Relaxed structures: Pm-3m KTaO3(110) on Pbam Pb3O4(100)

3 cells of KTaO3(110) on 2 of Pb3O4(100), with [1-11] along [001]; the film is strained by +1.3% and −0.3% in the plane and −0.2% along its normal. The learned potential PET-MAD placed the film on the substrate, for up to three pairs of terminations. DFT then relaxed up to 6 Å on each side of the interface, with the rest of the substrate held and the rest of the film rigid, and the same atoms of each slab alone.

The interface (21 K, 119 O, 42 Pb and 21 Ta atoms), relaxed in r2SCAN+rVV10:
203
Lattice="6.878 0 0 0 9.8833 0 0 0 57.6" pbc="T T F"
O 1.724 1.006 7.275
O 5.163 1.006 7.275
O 0.002 8.006 7.306
O 3.441 8.006 7.306
Pb 0.003 0.054 8.191
Pb 3.442 0.054 8.191
Pb 1.721 3.101 8.325
Pb 5.16 3.101 8.325
Pb 1.721 6.942 8.286
Pb 5.16 6.942 8.286
O 0.003 1.98 9.326
O 3.442 1.98 9.326
O 1.72 8.987 9.369
O 5.159 8.987 9.369
O 1.72 4.048 10.568
O 5.159 4.048 10.568
O 3.436 6.847 10.656
O 6.875 6.847 10.656
Pb 1.723 1.833 11.652
Pb 5.162 1.833 11.652
Pb 0 4.949 11.683
Pb 3.439 4.949 11.683
Pb 1.717 8.053 11.686
Pb 5.156 8.053 11.686
O 0 3.029 12.685
O 3.439 3.029 12.685
O 1.72 5.833 12.782
O 5.159 5.833 12.782
O 1.72 0.891 13.971
O 5.159 0.891 13.971
O 0 7.971 14.068
O 3.439 7.971 14.068
Pb 1.72 3.094 15.026
Pb 5.159 3.094 15.026
Pb 0 0 15.079
Pb 3.439 0 15.079
Pb 1.72 6.789 15.131
Pb 5.159 6.789 15.131
O 0 1.912 16.089
O 3.439 1.912 16.089
O 1.72 8.992 16.186
O 5.159 8.992 16.186
O 1.72 4.051 17.375
O 5.159 4.051 17.375
O 0 6.854 17.472
O 3.439 6.854 17.472
Pb 1.72 1.848 18.43
Pb 5.159 1.848 18.43
Pb 0 4.942 18.483
Pb 3.439 4.942 18.483
Pb 1.72 8.036 18.535
Pb 5.159 8.036 18.535
O 0 3.029 19.493
O 3.439 3.029 19.493
O 1.72 5.833 19.59
O 5.159 5.833 19.59
O 1.72 0.891 20.779
O 5.159 0.891 20.779
O 0 7.971 20.876
O 3.439 7.971 20.876
Pb 1.72 3.094 21.834
Pb 5.159 3.094 21.834
Pb 0 0 21.887
Pb 3.439 0 21.887
Pb 1.72 6.789 21.939
Pb 5.159 6.789 21.939
O 0 1.912 22.897
O 3.439 1.912 22.897
O 1.72 8.992 22.994
O 5.159 8.992 22.994
O 1.72 4.051 24.183
O 5.159 4.051 24.183
O 0 6.854 24.28
O 3.439 6.854 24.28
Pb 1.72 1.935 25.19
Pb 3.455 4.95 25.282
Pb 6.877 4.954 25.279
Pb 5.177 8.039 25.262
Pb 5.147 1.863 25.392
Pb 1.719 8.041 25.435
O 0.018 3.045 26.263
O 3.416 3.07 26.338
O 5.176 5.834 26.31
O 1.737 5.855 26.392
O 5.216 1.03 27.773
O 6.851 7.932 27.754
O 2.95 8.318 27.859
O 1.471 1.016 28.267
Pb 4.862 6.803 28.593
Pb 1.688 3.305 28.717
Pb 1.561 6.842 28.81
Pb 3.472 0.243 28.91
Pb 5.381 3.08 28.902
Pb 6.763 9.758 29.044
O 3.463 2.376 29.502
O 5.028 8.767 29.594
O 5.966 1.458 30.455
O 0.923 8.392 30.515
O 5.265 5.893 30.677
O 0.993 3.281 30.915
O 3.147 9.861 30.97
O 3.105 7.114 32.037
K 3.179 2.274 32.135
Ta 6.685 2.383 32.09
K 0.803 5.651 32.058
K 5.42 8.922 32.124
Ta 1.977 8.982 32.139
O 5.351 3.784 32.173
O 0.86 0.635 32.314
Ta 4.355 5.663 32.281
O 3.08 4.671 33.42
O 5.414 1.389 33.513
O 5.457 6.401 33.548
O 0.83 7.971 33.503
O 0.835 3.093 33.624
O 3.156 9.605 33.624
Ta 4.318 0.7 34.918
K 0.88 0.677 34.977
O 3.175 2.276 34.964
K 5.465 3.915 34.974
Ta 1.995 3.972 34.954
O 0.887 5.574 34.955
K 3.173 7.263 34.977
Ta 6.646 7.313 35.004
O 5.487 8.845 34.983
O 3.204 4.776 36.327
O 5.491 1.467 36.358
O 0.907 3.127 36.38
O 5.487 6.391 36.353
O 0.904 8.047 36.358
O 3.18 9.685 36.387
O 0.91 0.652 37.77
K 3.202 2.301 37.77
Ta 6.641 2.299 37.77
O 5.495 3.947 37.77
K 0.909 5.595 37.77
Ta 4.348 5.594 37.77
O 3.202 7.241 37.77
Ta 2.055 8.888 37.77
K 5.495 8.889 37.77
O 5.495 1.478 39.178
O 0.91 3.125 39.173
O 3.202 4.772 39.178
O 5.495 6.42 39.173
O 0.909 8.067 39.178
O 3.202 9.714 39.173
K 0.909 0.653 40.58
Ta 4.348 0.652 40.58
O 3.202 2.299 40.58
Ta 2.055 3.946 40.58
K 5.495 3.948 40.58
O 0.91 5.594 40.58
K 3.202 7.242 40.58
Ta 6.641 7.241 40.58
O 5.495 8.888 40.58
O 5.495 1.478 41.983
O 0.909 3.125 41.988
O 3.202 4.772 41.983
O 5.495 6.42 41.988
O 0.91 8.067 41.983
O 3.202 9.714 41.988
O 0.91 0.652 43.39
K 3.202 2.301 43.39
Ta 6.641 2.299 43.39
O 5.495 3.947 43.39
K 0.909 5.595 43.39
Ta 4.348 5.594 43.39
O 3.202 7.241 43.39
Ta 2.055 8.888 43.39
K 5.495 8.889 43.39
O 5.495 1.478 44.798
O 0.91 3.125 44.793
O 3.202 4.772 44.798
O 5.495 6.42 44.793
O 0.909 8.067 44.798
O 3.202 9.714 44.793
K 0.908 0.657 46.148
K 5.493 3.951 46.148
K 3.201 7.245 46.148
Ta 4.38 0.684 46.207
O 3.199 2.296 46.17
Ta 2.087 3.978 46.207
O 0.907 5.591 46.17
Ta 6.672 7.273 46.207
O 5.492 8.885 46.17
O 0.797 3.037 47.478
O 5.382 6.332 47.478
O 3.09 9.626 47.478
O 5.263 1.305 47.785
O 2.97 4.6 47.785
O 0.677 7.894 47.785
O 0.728 0.517 48.946
Ta 6.702 2.349 48.879
O 5.313 3.811 48.946
Ta 4.409 5.644 48.879
O 3.021 7.106 48.946
Ta 2.116 8.938 48.879
K 3.139 2.23 49.552
K 0.847 5.524 49.552
K 5.432 8.818 49.552
O 0.7 2.947 50.32
O 5.285 6.241 50.32
O 2.993 9.536 50.32

The strained slab of Pm-3m KTaO3(110) alone (21 K, 63 O and 21 Ta atoms), relaxed in r2SCAN+rVV10:
105
Lattice="6.878 0 0 0 9.8833 0 0 0 33.6" pbc="T T F"
O 0.654 2.883 7.068
O 5.253 6.189 7.076
O 2.948 9.479 7.071
K 3.088 2.181 7.838
K 0.806 5.468 7.825
K 5.382 8.775 7.823
O 5.27 3.757 8.447
O 2.979 7.049 8.446
O 0.685 0.46 8.453
Ta 6.659 2.31 8.519
Ta 4.371 5.607 8.518
Ta 2.074 8.899 8.519
O 5.212 1.24 9.572
O 2.923 4.536 9.575
O 0.629 7.826 9.573
O 0.758 2.987 9.922
O 5.341 6.279 9.929
O 3.05 9.572 9.925
K 0.871 0.633 11.239
Ta 4.312 0.703 11.17
O 3.162 2.24 11.207
K 5.455 3.926 11.239
Ta 2.02 3.999 11.17
O 0.87 5.535 11.21
K 3.163 7.22 11.238
Ta 6.605 7.293 11.17
O 5.456 8.831 11.208
O 5.492 1.456 12.531
O 3.2 4.749 12.532
O 0.908 8.045 12.532
O 0.886 3.083 12.608
O 5.472 6.379 12.61
O 3.18 9.673 12.609
O 0.906 0.638 13.988
K 3.199 2.286 13.988
Ta 6.638 2.284 13.988
O 5.492 3.932 13.988
K 0.906 5.58 13.988
Ta 4.345 5.579 13.988
O 3.199 7.226 13.988
Ta 2.052 8.873 13.988
K 5.492 8.875 13.988
O 5.492 1.463 15.396
O 0.906 3.111 15.391
O 3.199 4.758 15.396
O 5.492 6.405 15.391
O 0.906 8.052 15.396
O 3.199 9.699 15.391
K 0.906 0.639 16.798
Ta 4.345 0.637 16.799
O 3.199 2.285 16.798
Ta 2.052 3.932 16.799
K 5.492 3.933 16.798
O 0.906 5.579 16.798
K 3.199 7.228 16.798
Ta 6.638 7.226 16.799
O 5.492 8.874 16.798
O 5.492 1.463 18.202
O 0.906 3.11 18.206
O 3.199 4.758 18.202
O 5.492 6.405 18.206
O 0.906 8.052 18.202
O 3.199 9.699 18.206
O 0.906 0.638 19.609
K 3.199 2.286 19.609
Ta 6.638 2.284 19.609
O 5.492 3.932 19.609
K 0.906 5.58 19.609
Ta 4.345 5.579 19.609
O 3.199 7.226 19.609
Ta 2.052 8.873 19.609
K 5.492 8.875 19.609
O 5.492 1.463 21.017
O 0.906 3.111 21.012
O 3.199 4.758 21.017
O 5.492 6.405 21.012
O 0.906 8.052 21.017
O 3.199 9.699 21.012
K 0.905 0.642 22.367
Ta 4.377 0.669 22.425
O 3.196 2.282 22.389
K 5.49 3.936 22.367
Ta 2.084 3.964 22.425
O 0.904 5.576 22.389
K 3.197 7.231 22.367
Ta 6.669 7.258 22.425
O 5.489 8.87 22.389
O 0.794 3.023 23.697
O 5.379 6.317 23.697
O 3.086 9.612 23.697
O 5.259 1.291 24.004
O 2.967 4.585 24.004
O 0.674 7.879 24.004
Ta 6.699 2.334 25.097
Ta 4.406 5.629 25.097
Ta 2.113 8.923 25.097
O 0.725 0.502 25.164
O 5.31 3.797 25.164
O 3.018 7.091 25.164
K 3.136 2.215 25.771
K 0.844 5.509 25.771
K 5.429 8.804 25.771
O 0.697 2.932 26.539
O 5.282 6.227 26.539
O 2.99 9.521 26.539
